Relaxed structures from a DFT study of interstitial H near the interface of Si2N2O on Si(001)

They can include metastable forms and reference structures, such as a clean host or a free molecule. Learned potentials proposed many of the starting structures, and made any amorphous part.

A periodic cell (H9N50O25Si161, net moment 1 μB), relaxed in r2SCAN:
245
Lattice="11.5491 0 0 0 11.5491 0 -0.0578 0.2343 28.0609" pbc="T T T"
O 7.343 7.468 0.087
N 11.371 0.224 0.176
N 3.561 3.451 0.424
Si 9.545 3.912 0.735
Si 6.602 11.506 0.692
Si 1.434 0.38 0.898
Si 5.896 7.674 0.872
Si 9.751 0.109 1.004
Si 5.174 3.765 0.989
Si 1.345 7.792 0.993
Si 10.48 7.821 1.017
Si 2.107 4.076 1.202
Si 1.93 9.85 2.05
Si 5.846 1.831 2.114
Si 9.648 5.873 2.087
Si 5.984 9.679 2.105
Si 5.607 5.767 2.218
Si 9.56 2.073 2.263
Si 9.772 9.692 2.271
Si 1.699 2.114 2.435
Si 1.927 6.015 2.427
Si 3.924 9.774 3.387
Si 3.837 1.939 3.495
Si 7.668 5.844 3.453
Si 7.652 2.001 3.598
Si 11.472 5.803 3.632
Si 7.803 9.635 3.582
Si 0.113 9.767 3.628
Si 3.846 5.956 3.726
Si 11.383 2.058 3.755
Si 7.708 0.047 4.922
Si 3.844 0.063 4.894
Si 3.845 3.896 4.887
Si 7.678 3.956 4.898
Si 7.699 7.723 4.93
Si -0.005 7.791 4.943
Si 3.883 7.925 4.942
Si 11.524 0.092 5.027
Si 11.483 3.961 5.066
Si 1.938 0.085 6.305
Si 5.767 0.075 6.267
Si 9.585 0.06 6.345
Si 1.935 3.911 6.283
Si 9.542 3.95 6.345
Si 5.755 3.951 6.26
Si 1.936 7.802 6.289
Si 5.784 7.818 6.318
Si 9.613 7.772 6.316
Si 5.763 2.021 7.617
Si 1.939 5.841 7.62
Si 5.74 5.854 7.644
Si 1.923 2.01 7.659
Si 9.579 2.008 7.673
Si 9.587 5.855 7.694
Si 1.904 9.715 7.664
Si 5.766 9.738 7.674
Si 9.576 9.693 7.695
Si 3.847 2.033 8.999
Si 7.655 2.014 9.024
Si 11.527 2.01 9.001
Si 0.007 5.811 8.988
Si 3.822 5.825 9.017
Si 7.65 5.842 9.034
Si -0.019 9.703 9.025
Si 3.831 9.724 9.027
Si 7.658 9.731 9.065
Si -0.005 7.732 10.325
Si 3.817 7.76 10.334
Si 3.829 0.134 10.37
Si 7.652 0.125 10.417
Si 11.525 0.103 10.368
Si -0.013 3.909 10.402
Si 3.809 3.912 10.421
Si 7.655 3.911 10.421
Si 7.636 7.771 10.366
Si 9.605 7.731 11.64
Si 9.607 0.108 11.73
Si 1.904 0.171 11.723
Si 5.707 7.723 11.709
Si 1.906 7.762 11.692
Si 5.717 0.13 11.775
Si 1.884 3.904 11.813
Si 5.724 3.885 11.792
Si 9.605 3.896 11.765
Si 1.887 9.746 12.948
Si 9.61 9.656 12.949
Si 5.671 9.673 12.983
Si 5.729 5.815 13.119
Si 1.905 5.874 13.111
Si 9.563 5.861 13.061
Si 9.642 1.984 13.176
Si 1.871 2.002 13.258
Si 5.703 2.013 13.251
Si 7.644 9.528 14.193
Si 3.746 9.694 14.339
Si -0.014 9.823 14.281
Si 11.481 5.988 14.393
Si 7.714 1.934 14.521
Si 3.826 5.8 14.51
Si 7.662 5.771 14.469
Si 3.768 1.987 14.703
Si 11.498 2.038 14.691
Si 7.625 11.357 15.569
Si 7.578 7.742 15.731
Si 3.749 7.8 15.722
Si 11.514 7.993 15.669
Si -0.026 4.18 15.847
Si 7.795 3.879 15.897
Si 3.763 11.446 15.902
Si 11.413 11.494 15.937
Si 3.769 4 16.079
Si 9.54 8.219 16.899
Si 5.81 10.678 16.864
Si 1.831 7.859 17.092
Si 5.623 8.167 17.054
Si 9.328 11.114 17.133
Si 5.856 3.667 17.197
Si 9.708 4.41 17.314
Si 1.765 4.624 17.325
Si 1.796 11.107 17.252
O 9.209 1.023 17.934
N 1.657 6.284 18.043
N 1.879 9.453 17.994
N 9.077 9.592 18.047
N 6.028 2.192 18.243
H 10.057 3.354 18.291
Si 9.731 6.571 18.449
O 5.28 7.259 18.433
O 1.453 3.497 18.511
N 1.881 0.639 18.628
N 6.271 4.684 18.607
Si 6.089 0.491 18.675
N 8.222 7.152 19.079
Si 8.801 1.461 19.424
Si 1.685 2.191 19.426
Si 5.461 5.956 19.4
Si 6.603 3.254 19.481
Si 8.276 8.847 19.456
N 4.788 11.189 19.574
Si 3.258 0.333 19.731
Si 1.069 6.52 19.682
N 10.981 7.019 19.657
Si 1.593 9.467 19.683
N 7.44 0.481 19.818
N 8.207 3.014 19.944
H 7.877 6.67 19.902
O 6.804 9.401 19.941
N 3.332 2.038 19.976
N 4.067 5.109 19.988
O 0.016 9.653 20.021
O 10.099 1.165 20.341
N 2.054 7.911 20.317
Si 4.091 3.389 20.667
Si 10.809 8.383 20.712
Si 5.476 10.023 20.713
N 2.421 10.645 20.674
O 5.682 3.102 20.833
N 1.295 5.282 20.813
O 6.233 6.434 20.818
N 9.194 8.762 20.936
N 0.787 2.433 20.973
Si 2.96 5.431 21.23
N 4.723 8.575 21.356
Si 7.411 0.325 21.518
Si 10.802 1.979 21.565
Si 8.399 3.233 21.658
Si 3.09 8.117 21.694
O 10.014 3.406 21.827
Si 1.321 3.848 21.817
N 3.045 3.859 21.907
N 5.942 11.164 21.957
H 7.687 4.417 22.119
Si 5.896 7.445 22.061
O -0.031 8.221 22.181
N 8.568 10.93 22.3
N 7.932 1.746 22.44
Si 2.423 10.773 22.351
N 3.058 6.593 22.457
Si 8.622 9.268 22.456
O 3.612 0.231 22.695
N 7.135 8.437 22.737
N 2.675 9.212 22.965
N 10.566 1.196 23.072
Si 5.131 0.414 23.213
H 11.255 0.478 23.272
O 1.26 11.388 23.301
Si 8.966 0.655 23.365
N 5.29 2.13 23.438
H 6.232 2.491 23.356
N 0.858 4.184 23.502
N 5.386 6.434 23.464
Si 11.043 8.084 23.722
H 6.802 8.678 23.669
O 7.957 6.029 23.856
Si 3.782 6.061 23.928
N 10.562 6.474 23.926
N 9.676 9.115 23.888
N 2.575 2.186 24.113
Si 11.351 5.074 24.442
Si 4.152 2.823 24.463
N 3.568 4.484 24.535
Si 2.431 8.762 24.539
Si 1.933 0.703 24.568
Si 6.537 5.983 24.61
Si 2.003 3.665 24.697
Si 9.227 5.916 24.811
N 5.403 11.448 24.812
N 0.8 8.29 24.851
N 8.463 11.55 24.908
N 9.904 4.34 25.02
H 5.314 10.485 25.104
N 3.088 7.167 25.181
H 2.931 11.422 25.187
O 6.53 4.492 25.257
Si 9.216 10.052 25.268
O 0.719 0.832 25.605
O 6.462 7.159 25.741
O 3.248 9.479 25.807
N 0.665 5.567 25.915
Si 1.354 7.064 25.953
Si 5.507 1.025 26.11
N 4.326 2.251 26.12
N 6.95 1.989 26.156
O 8.931 6.676 26.221
O 8.144 9.197 26.153
O 10.487 10.539 26.172
N 9.848 1.728 26.289
Si 8.313 0.982 26.377
N 1.749 3.325 26.372
Si 9.808 3.417 26.452
Si 11.044 0.503 26.552
Si 6.921 3.65 26.637
Si 7.73 7.709 26.606
Si 3.472 8.123 26.731
Si 3.053 2.545 27.234
Si 0.842 4.438 27.306
N 8.43 3.898 27.365
N 1.973 7.664 27.434
O 5.536 11.641 27.446
O 5.871 4.296 27.646
H 10.056 8.196 27.65
N 10.841 3.947 27.702
O 4.716 8.11 27.696
O 2.496 1.105 27.824
N 8.204 0.294 28.006

A periodic cell (H9N50O25Si161, net moment 1 μB), relaxed in r2SCAN:
245
Lattice="11.5491 0 0 0 11.5491 0 -0.0578 0.2343 28.0609" pbc="T T T"
O 7.357 7.48 0.097
N 11.324 0.285 0.176
N 3.505 3.339 0.346
Si 6.571 11.532 0.689
Si 9.5 3.91 0.808
Si 1.404 0.356 0.922
Si 5.101 3.709 0.935
Si 5.896 7.643 0.875
Si 1.367 7.779 0.915
Si 9.711 0.111 1.021
Si 10.487 7.803 0.997
Si 2.096 4.036 1.155
Si 1.898 9.819 2.042
Si 5.826 1.831 2.114
Si 9.628 5.886 2.111
Si 5.975 9.669 2.084
Si 5.596 5.72 2.189
Si 9.541 2.06 2.3
Si 9.755 9.669 2.254
Si 1.687 2.107 2.429
Si 1.929 5.998 2.373
Si 3.911 9.774 3.365
Si 3.821 1.938 3.496
Si 7.643 5.829 3.456
Si 7.624 1.999 3.612
Si 11.485 5.791 3.613
Si 7.785 9.63 3.571
Si 0.094 9.755 3.621
Si 3.837 5.942 3.696
Si 11.383 2.045 3.767
Si 3.836 0.053 4.885
Si 3.838 3.897 4.883
Si 7.674 3.954 4.909
Si 7.682 7.717 4.924
Si -0.01 7.777 4.935
Si 3.877 7.915 4.918
Si 7.699 11.586 4.921
Si 11.519 0.076 5.028
Si 11.484 3.96 5.062
Si 1.937 0.075 6.303
Si 5.758 0.067 6.265
Si 9.58 0.053 6.343
Si 1.935 3.906 6.284
Si 5.747 3.948 6.262
Si 9.546 3.945 6.346
Si 1.936 7.796 6.278
Si 5.771 7.814 6.31
Si 9.605 7.761 6.306
Si 5.762 2.015 7.614
Si 1.942 5.84 7.618
Si 5.739 5.853 7.642
Si 1.926 2.002 7.656
Si 9.585 2.002 7.671
Si 9.59 5.85 7.694
Si 1.909 9.705 7.662
Si 5.762 9.731 7.671
Si 9.578 9.682 7.689
Si -0.016 2.005 9
Si 3.85 2.028 8.999
Si 7.659 2.01 9.018
Si 0.013 5.81 8.987
Si 3.826 5.824 9.02
Si 7.652 5.838 9.031
Si -0.015 9.696 9.022
Si 3.834 9.72 9.03
Si 7.661 9.725 9.059
Si 0.006 7.729 10.328
Si 3.829 7.758 10.34
Si -0.014 0.097 10.367
Si 3.839 0.13 10.372
Si 7.662 0.121 10.411
Si -0.002 3.905 10.4
Si 3.819 3.908 10.421
Si 7.664 3.906 10.417
Si 7.647 7.767 10.364
Si 9.615 7.73 11.64
Si 9.617 0.106 11.728
Si 1.915 0.167 11.724
Si 5.724 7.725 11.714
Si 1.919 7.76 11.697
Si 5.731 0.13 11.775
Si 1.896 3.9 11.815
Si 5.737 3.881 11.793
Si 9.615 3.893 11.762
Si 9.625 9.656 12.948
Si 1.907 9.744 12.953
Si 5.698 9.678 12.989
Si 5.749 5.813 13.118
Si 1.923 5.871 13.115
Si 9.578 5.858 13.058
Si 9.659 1.982 13.177
Si 1.889 1.998 13.261
Si 5.723 2.011 13.256
Si 7.67 9.542 14.209
Si 3.773 9.697 14.339
Si 0.001 9.821 14.278
Si 11.495 5.984 14.391
Si 7.736 1.937 14.528
Si 3.851 5.798 14.51
Si 7.68 5.773 14.47
Si 3.79 1.985 14.708
Si 11.517 2.036 14.692
Si 7.662 11.368 15.597
Si 7.6 7.745 15.732
Si 3.778 7.8 15.717
Si -0.019 7.991 15.663
Si 0.001 4.179 15.849
Si 7.823 3.885 15.903
Si 3.794 11.444 15.907
Si 11.436 11.488 15.937
Si 3.803 3.999 16.085
Si 9.56 8.214 16.903
Si 5.843 10.682 16.881
Si 1.855 7.861 17.075
Si 5.649 8.17 17.058
Si 5.893 3.667 17.213
Si 1.822 11.103 17.248
Si 9.369 11.111 17.167
Si 9.738 4.41 17.32
Si 1.797 4.636 17.323
O 9.307 0.999 18.014
N 1.689 6.296 18.029
N 1.905 9.443 17.978
N 9.103 9.581 18.059
N 6.079 2.187 18.257
H 10.075 3.349 18.296
O 5.314 7.264 18.436
O 1.489 3.508 18.505
Si 9.766 6.571 18.454
N 1.92 0.657 18.604
N 6.301 4.686 18.623
Si 6.148 0.487 18.702
N 8.255 7.139 19.09
Si 1.719 2.2 19.418
Si 5.497 5.969 19.417
Si 8.845 1.452 19.485
Si 6.631 3.255 19.497
Si 8.296 8.834 19.47
N 11.018 7.037 19.643
N 4.85 11.205 19.591
Si 3.31 0.338 19.698
Si 1.111 6.547 19.674
Si 1.653 9.448 19.675
N 7.49 0.469 19.86
H 7.917 6.657 19.917
O 6.815 9.376 19.937
N 3.36 2.042 19.976
N 8.232 3.008 19.971
N 4.103 5.129 20.002
O 0.075 9.654 20.029
N 2.1 7.904 20.337
O 10.105 1.164 20.473
N 2.522 10.621 20.601
Si 4.11 3.405 20.663
Si 10.847 8.393 20.712
Si 5.495 9.996 20.728
O 5.702 3.108 20.842
N 1.33 5.312 20.79
O 6.266 6.459 20.832
N 0.791 2.49 20.949
N 9.225 8.763 20.943
Si 2.992 5.466 21.244
N 4.719 8.575 21.426
Si 7.463 0.316 21.566
Si 10.83 2.08 21.598
Si 8.404 3.251 21.682
O 10.014 3.493 21.818
Si 1.332 3.904 21.788
Si 3.067 8.117 21.799
N 3.048 3.871 21.881
N 6 11.121 21.978
H 7.652 4.409 22.144
Si 5.897 7.438 22.099
O -0.019 8.201 22.182
Si 2.413 10.765 22.269
N 8.679 10.944 22.317
N 8.019 1.743 22.477
N 3.045 6.574 22.521
Si 8.671 9.261 22.473
N 7.152 8.466 22.747
O 1.052 11.413 22.816
O 3.589 11.714 22.756
N 2.582 9.248 22.978
Si 5.12 0.314 23.215
N 10.73 1.417 23.238
Si 9.115 0.671 23.352
N 5.155 2.027 23.373
H 6.032 2.53 23.387
N 0.791 4.252 23.45
N 5.372 6.374 23.463
H 6.753 8.833 23.612
Si 11.111 8.083 23.74
O 7.944 6.071 23.84
Si 0.823 1.065 23.873
N 10.539 6.507 23.931
N 9.733 9.125 23.912
N 2.189 2.112 23.963
Si 3.765 5.969 23.994
Si 3.868 2.603 24.296
N 3.483 4.307 24.446
Si 11.325 5.12 24.439
Si 6.528 5.982 24.606
Si 2.211 9.354 24.636
Si 1.879 3.665 24.675
Si 9.203 5.971 24.8
N 5.428 11.355 24.811
N 0.88 8.229 24.852
H 1.816 10.702 24.924
N 8.568 11.578 24.901
N 9.862 4.376 25.027
H 10.027 1.852 25.147
H 5.231 10.412 25.125
O 6.584 4.491 25.241
Si 9.216 10.024 25.281
O 0.553 0.691 25.438
N 3.203 6.785 25.411
O 3.472 9.296 25.726
O 6.435 7.139 25.755
N 0.656 5.55 25.897
Si 1.511 6.996 25.89
N 4.12 2.071 25.963
Si 5.418 0.98 26.06
N 6.869 1.972 26.098
O 8.075 9.21 26.111
N 9.849 1.805 26.163
O 8.907 6.697 26.223
Si 8.236 0.985 26.338
N 1.611 3.238 26.34
O 10.424 10.465 26.3
Si 9.756 3.566 26.502
Si 11.042 0.407 26.581
Si 6.874 3.63 26.609
Si 7.693 7.719 26.604
Si 3.559 7.947 26.653
Si 2.939 2.441 27.149
Si 0.809 4.434 27.283
N 8.362 3.856 27.417
N 1.997 7.689 27.394
O 5.494 11.682 27.454
O 5.768 4.226 27.573
H 10.013 8.174 27.647
N 10.79 4.009 27.744
O 4.73 8.027 27.723
O 2.397 1.017 27.779
N 8.204 0.368 27.968

A periodic cell (H9N50O25Si161, charge -1), relaxed in r2SCAN:
245
Lattice="11.5491 0 0 0 11.5491 0 -0.0578 0.2343 28.0609" pbc="T T T"
O 7.361 7.417 0.13
N 11.356 0.156 0.201
N 3.507 3.317 0.358
Si 9.498 3.904 0.7
Si 6.527 11.442 0.676
Si 1.399 0.306 0.907
Si 5.105 3.682 0.923
Si 5.895 7.601 0.874
Si 1.379 7.756 0.91
Si 9.707 0.077 0.992
Si 10.489 7.797 1
Si 2.081 4.008 1.135
Si 5.81 1.784 2.097
Si 9.626 5.856 2.075
Si 5.964 9.614 2.11
Si 1.919 9.788 2.054
Si 9.536 2.054 2.237
Si 5.58 5.687 2.198
Si 9.767 9.661 2.265
Si 1.68 2.074 2.413
Si 1.928 5.963 2.365
Si 7.647 5.799 3.445
Si 3.909 9.731 3.394
Si 3.813 1.904 3.486
Si 7.63 1.97 3.575
Si 11.476 5.761 3.596
Si 7.793 9.598 3.575
Si 0.104 9.732 3.623
Si 11.363 2.032 3.737
Si 3.825 5.911 3.7
Si 3.835 3.864 4.874
Si 7.674 3.917 4.888
Si -0.01 7.75 4.92
Si 7.685 7.686 4.916
Si 3.87 7.877 4.928
Si 3.834 11.581 4.886
Si 7.702 11.569 4.905
Si 11.517 0.066 5.011
Si 11.48 3.934 5.048
Si 5.749 3.924 6.248
Si 1.93 0.062 6.295
Si 5.763 0.051 6.255
Si 1.93 3.882 6.273
Si 9.542 3.922 6.332
Si 9.607 7.736 6.298
Si 1.926 7.771 6.279
Si 5.774 7.787 6.306
Si 9.581 11.585 6.331
Si 5.765 1.999 7.61
Si 1.942 5.813 7.615
Si 5.74 5.827 7.639
Si 1.924 1.986 7.654
Si 9.582 1.985 7.665
Si 9.588 5.826 7.688
Si 1.901 9.69 7.656
Si 5.766 9.715 7.663
Si 9.577 9.666 7.682
Si -0.019 1.992 8.996
Si 3.85 2.015 8.995
Si 7.659 1.999 9.016
Si 0.011 5.789 8.98
Si 3.826 5.807 9.014
Si 7.653 5.824 9.03
Si -0.019 9.684 9.018
Si 3.833 9.708 9.02
Si 7.66 9.714 9.055
Si 0.004 7.714 10.316
Si 3.829 7.747 10.329
Si -0.019 0.086 10.363
Si 3.838 0.12 10.368
Si 7.661 0.112 10.41
Si -0.005 3.891 10.398
Si 3.82 3.897 10.418
Si 7.664 3.895 10.416
Si 7.645 7.757 10.358
Si 9.615 7.724 11.632
Si 9.615 0.102 11.73
Si 1.911 0.16 11.722
Si 5.722 7.719 11.708
Si 1.917 7.755 11.685
Si 5.728 0.123 11.777
Si 1.894 3.895 11.814
Si 5.736 3.877 11.795
Si 9.615 3.889 11.766
Si 9.626 9.649 12.945
Si 1.904 9.735 12.948
Si 5.694 9.668 12.988
Si 5.75 5.812 13.12
Si 1.921 5.873 13.108
Si 9.577 5.859 13.058
Si 9.658 1.979 13.181
Si 1.885 1.995 13.26
Si 5.72 2.009 13.259
Si 7.669 9.534 14.202
Si 3.767 9.694 14.337
Si 0.001 9.823 14.277
Si 11.496 5.999 14.386
Si 7.735 1.939 14.53
Si 3.846 5.805 14.504
Si 7.683 5.774 14.474
Si 3.782 1.986 14.707
Si 11.516 2.047 14.697
Si 7.658 11.363 15.582
Si 7.601 7.747 15.739
Si 3.77 7.803 15.723
Si -0.025 8.001 15.672
Si 7.824 3.889 15.912
Si -0.006 4.207 15.85
Si 3.789 11.44 15.904
Si 11.442 11.493 15.934
Si 3.788 4.011 16.077
Si 9.555 8.224 16.922
Si 5.84 10.692 16.878
Si 1.848 7.873 17.092
Si 5.648 8.182 17.06
Si 5.875 3.678 17.202
Si 9.367 11.125 17.152
Si 9.74 4.433 17.339
Si 1.786 4.659 17.336
Si 1.823 11.109 17.263
O 9.298 1.026 17.953
N 1.67 6.317 18.041
N 1.907 9.45 17.984
N 9.106 9.604 18.045
N 6.057 2.195 18.223
H 10.135 3.355 18.266
O 5.313 7.28 18.428
O 1.489 3.51 18.483
Si 9.771 6.603 18.498
N 1.924 0.665 18.601
N 6.281 4.707 18.593
Si 6.156 0.497 18.701
N 8.272 7.191 19.127
Si 8.853 1.464 19.445
Si 1.717 2.212 19.424
Si 5.493 5.987 19.422
Si 6.634 3.266 19.457
Si 8.305 8.893 19.497
N 4.853 11.215 19.572
Si 3.318 0.354 19.705
Si 1.107 6.576 19.708
N 11.014 7.08 19.672
Si 1.666 9.465 19.696
N 7.514 0.458 19.816
N 8.251 3.044 19.847
N 3.371 2.062 19.947
H 7.907 6.714 19.947
O 6.801 9.388 19.913
N 4.097 5.15 19.991
O 0.091 9.679 20.031
O 10.133 1.178 20.392
N 2.114 7.921 20.351
Si 4.116 3.421 20.648
N 2.53 10.64 20.609
Si 10.836 8.452 20.744
Si 5.509 10.025 20.74
O 5.71 3.13 20.802
N 1.333 5.321 20.79
O 6.265 6.485 20.825
N 0.806 2.489 20.928
N 9.23 8.903 20.958
Si 2.995 5.476 21.249
N 4.737 8.597 21.433
Si 7.516 0.362 21.559
Si 10.829 2.055 21.58
Si 8.426 3.318 21.567
O 10.04 3.508 21.712
Si 1.335 3.896 21.785
Si 3.091 8.135 21.82
N 3.057 3.878 21.866
N 6.027 11.16 21.947
H 7.735 4.542 21.958
Si 5.93 7.468 22.113
O -0.03 8.216 22.2
N 7.952 1.847 22.301
Si 2.427 10.788 22.288
N 3.065 6.583 22.524
Si 8.686 9.411 22.52
N 8.687 11.095 22.451
O 3.621 0.195 22.706
N 7.191 8.491 22.752
O 1.08 11.409 22.862
N 2.609 9.267 22.997
Si 5.147 0.333 23.196
N 10.766 1.454 23.182
N 5.176 2.042 23.378
H 6.049 2.552 23.355
N 0.826 4.283 23.436
N 5.399 6.387 23.47
Si 8.984 1.018 23.582
H 6.828 8.762 23.668
Si 11.086 8.088 23.763
Si 0.773 1.096 23.874
O 7.959 6.022 23.885
N 9.731 9.138 23.936
N 2.198 2.118 23.959
Si 3.789 5.969 23.995
N 10.537 6.503 23.957
Si 3.878 2.592 24.3
H 8.748 2.234 24.425
N 3.506 4.307 24.443
Si 11.339 5.112 24.434
Si 6.533 5.934 24.619
Si 1.898 3.668 24.661
Si 2.2 9.374 24.651
Si 9.225 5.913 24.842
N 5.397 11.358 24.797
N 0.888 8.223 24.85
N 9.922 4.346 25.041
H 1.79 10.709 24.971
N 8.462 11.514 24.995
H 5.294 10.393 25.079
O 6.532 4.43 25.229
Si 9.196 10.026 25.313
O 0.536 0.719 25.447
N 3.224 6.785 25.414
O 3.464 9.3 25.747
O 6.445 7.067 25.798
N 0.688 5.544 25.887
Si 1.525 6.992 25.876
N 4.123 2.051 25.972
Si 5.409 0.939 26.086
N 6.835 1.922 26.243
O 8.103 9.134 26.157
N 1.637 3.239 26.335
O 8.927 6.634 26.271
O 10.431 10.448 26.308
Si 8.247 0.946 26.411
Si 9.771 3.388 26.443
N 9.799 1.688 26.483
Si 10.987 0.433 26.569
Si 6.872 3.6 26.61
Si 7.713 7.654 26.629
Si 3.566 7.946 26.651
Si 2.939 2.418 27.139
Si 0.799 4.418 27.254
N 8.377 3.876 27.353
N 2.005 7.674 27.399
O 5.433 11.585 27.461
O 5.801 4.254 27.6
N 10.795 3.974 27.697
O 4.729 8.018 27.738
H 10.026 8.171 27.652
O 2.409 1.001 27.797
N 8.127 0.237 28.057

A periodic cell (H9N50O25Si161, charge -1), relaxed in r2SCAN:
245
Lattice="11.5491 0 0 0 11.5491 0 -0.0578 0.2343 28.0609" pbc="T T T"
O 7.335 7.489 0.097
N 11.363 0.206 0.178
N 3.573 3.308 0.487
Si 9.53 3.887 0.704
Si 6.564 11.482 0.666
Si 1.423 0.317 0.904
Si 5.874 7.631 0.858
Si 1.374 7.737 0.898
Si 9.731 0.086 0.985
Si 5.172 3.705 0.979
Si 10.49 7.787 0.993
Si 2.112 4.011 1.182
Si 1.913 9.783 2.037
Si 5.863 1.795 2.128
Si 9.653 5.845 2.078
Si 5.968 9.643 2.091
Si 5.624 5.723 2.208
Si 9.775 9.659 2.248
Si 9.565 2.049 2.253
Si 1.699 2.068 2.431
Si 1.949 5.975 2.383
Si 3.912 9.748 3.38
Si 3.84 1.9 3.488
Si 7.681 5.811 3.453
Si 7.67 1.97 3.602
Si 11.498 5.766 3.605
Si 7.8 9.607 3.56
Si 0.11 9.73 3.615
Si 3.854 5.925 3.702
Si 11.387 2.025 3.753
Si 3.858 3.87 4.867
Si 7.697 3.928 4.897
Si 7.71 7.7 4.915
Si 0.005 7.755 4.922
Si 3.893 7.893 4.923
Si 3.853 11.584 4.89
Si 7.727 11.564 4.915
Si 11.534 0.057 5.016
Si 11.499 3.936 5.051
Si 5.767 3.931 6.247
Si 1.949 0.062 6.297
Si 1.952 3.888 6.27
Si 9.565 3.931 6.339
Si 9.627 7.747 6.303
Si 1.947 7.78 6.274
Si 5.795 7.798 6.303
Si 5.782 11.6 6.257
Si 9.603 11.582 6.34
Si 1.943 1.991 7.65
Si 5.782 2.004 7.606
Si 1.961 5.821 7.611
Si 5.758 5.836 7.636
Si 9.601 1.989 7.664
Si 9.607 5.835 7.691
Si 1.921 9.693 7.659
Si 5.788 9.719 7.668
Si 9.6 9.669 7.694
Si 0.001 1.998 8.994
Si 3.868 2.02 8.991
Si 7.677 2.005 9.011
Si 0.033 5.798 8.981
Si 3.844 5.815 9.013
Si 7.67 5.832 9.028
Si 0.005 9.688 9.024
Si 3.852 9.712 9.021
Si 7.68 9.719 9.059
Si 0.026 7.719 10.323
Si 3.846 7.753 10.332
Si 0.003 0.094 10.363
Si 3.857 0.126 10.364
Si 7.679 0.12 10.406
Si 0.015 3.897 10.396
Si 3.837 3.902 10.415
Si 7.68 3.9 10.411
Si 7.663 7.763 10.358
Si 9.632 7.73 11.633
Si 9.633 0.11 11.722
Si 1.933 0.167 11.721
Si 5.74 7.727 11.708
Si 1.937 7.76 11.694
Si 5.747 0.132 11.769
Si 1.913 3.9 11.814
Si 5.753 3.883 11.791
Si 9.63 3.894 11.76
Si 9.639 9.66 12.94
Si 1.922 9.746 12.952
Si 5.714 9.682 12.982
Si 5.765 5.819 13.114
Si 1.94 5.875 13.114
Si 9.591 5.862 13.053
Si 9.674 1.984 13.174
Si 1.908 2 13.262
Si 5.739 2.012 13.255
Si 7.685 9.549 14.202
Si 3.792 9.71 14.332
Si 0.011 9.837 14.271
Si 11.506 6 14.382
Si 7.753 1.94 14.525
Si 3.87 5.81 14.508
Si 7.695 5.779 14.467
Si -0.018 2.047 14.687
Si 3.808 1.993 14.709
Si 7.673 11.371 15.595
Si 3.794 7.819 15.712
Si 7.613 7.755 15.726
Si -0.015 8.01 15.655
Si 0.015 4.199 15.84
Si 7.84 3.889 15.899
Si 3.809 11.448 15.909
Si 11.445 11.503 15.936
Si 3.829 4.014 16.083
Si 9.566 8.227 16.906
Si 5.857 10.697 16.895
Si 1.864 7.889 17.061
Si 5.667 8.182 17.057
Si 5.919 3.673 17.225
Si 9.374 11.121 17.174
Si 9.753 4.421 17.316
Si 1.817 4.657 17.309
Si 1.83 11.117 17.252
O 9.298 1.005 18.011
N 1.701 6.327 17.984
N 1.895 9.461 17.97
N 9.108 9.59 18.053
N 6.101 2.194 18.251
H 10.091 3.348 18.273
O 1.509 3.494 18.441
O 5.345 7.264 18.416
Si 9.779 6.584 18.456
N 1.926 0.662 18.595
N 6.35 4.695 18.614
Si 6.159 0.496 18.729
N 8.267 7.153 19.083
Si 1.731 2.216 19.407
Si 5.533 5.975 19.416
Si 8.86 1.449 19.501
Si 6.664 3.26 19.499
Si 8.3 8.847 19.486
Si 1.136 6.574 19.642
N 11.032 7.049 19.62
N 4.853 11.206 19.591
Si 3.313 0.344 19.707
Si 1.644 9.47 19.682
N 7.5 0.474 19.877
N 3.384 2.052 19.934
H 7.93 6.672 19.913
O 6.815 9.393 19.922
N 8.257 3.01 19.969
N 4.144 5.128 19.962
O 0.067 9.652 20.041
N 2.108 7.928 20.311
O 10.132 1.158 20.456
Si 4.134 3.405 20.646
N 2.505 10.643 20.606
N 1.392 5.298 20.665
Si 10.847 8.383 20.727
O 5.727 3.106 20.83
O 6.282 6.481 20.828
Si 5.506 10.009 20.752
N 0.807 2.507 20.903
N 9.224 8.768 20.95
Si 3.022 5.468 21.198
N 4.718 8.588 21.423
Si 7.478 0.331 21.599
Si 10.861 2.075 21.592
Si 8.428 3.255 21.695
Si 1.351 3.939 21.746
O 10.036 3.488 21.787
N 3.075 3.878 21.842
Si 3.065 8.124 21.793
N 5.995 11.158 21.981
H 7.687 4.431 22.132
Si 5.886 7.439 22.115
O -0.035 8.138 22.186
Si 2.39 10.774 22.287
N 8.694 10.962 22.341
N 8.023 1.76 22.491
N 3.055 6.574 22.475
Si 8.675 9.277 22.492
N 7.131 8.502 22.731
O 3.576 11.728 22.733
O 1.041 11.415 22.848
N 2.568 9.245 22.975
Si 5.096 0.361 23.214
N 10.734 1.418 23.211
N 0.843 4.411 23.282
Si 9.13 0.707 23.405
N 5.087 2.068 23.392
H 5.955 2.585 23.447
N 5.346 6.363 23.461
H 6.713 8.912 23.568
Si 11.084 7.994 23.751
Si 0.78 1.078 23.908
O 7.907 6.128 23.865
N 9.729 9.087 23.916
N 2.128 2.125 23.985
Si 3.72 5.928 23.975
N 10.532 6.427 23.972
Si 3.779 2.642 24.333
Si 11.263 4.92 24.406
N 3.38 4.311 24.453
Si 6.494 5.982 24.618
Si 2.17 9.322 24.637
Si 1.679 3.643 24.736
Si 9.176 5.946 24.817
N 0.863 8.173 24.843
N 5.412 11.368 24.796
H 1.743 10.654 24.934
N 8.534 11.553 24.905
H 0.144 3.279 25.048
N 9.719 4.333 24.99
H 5.247 10.416 25.095
O 6.55 4.489 25.253
Si 9.21 10.014 25.279
N 3.189 6.781 25.387
O 0.568 0.662 25.466
O 3.431 9.287 25.741
O 6.388 7.131 25.781
N 0.682 5.447 25.855
Si 1.49 6.92 25.854
N 4.157 2.08 25.987
Si 5.439 0.981 26.052
N 6.89 1.955 26.134
O 8.063 9.193 26.107
O 8.879 6.681 26.248
N 9.81 1.716 26.34
O 10.401 10.465 26.306
Si 8.275 0.971 26.367
Si 9.776 3.419 26.422
N 1.797 3.24 26.481
Si 10.985 0.451 26.556
Si 6.897 3.622 26.607
Si 7.671 7.708 26.595
Si 3.525 7.922 26.637
Si 3.044 2.422 27.232
Si 0.846 4.38 27.281
N 8.39 3.851 27.387
N 1.967 7.628 27.381
O 5.486 11.655 27.444
O 5.812 4.219 27.611
H 10.024 8.154 27.643
N 10.81 3.967 27.676
O 4.673 8.002 27.748
O 2.511 0.978 27.862
N 8.164 0.278 28.012
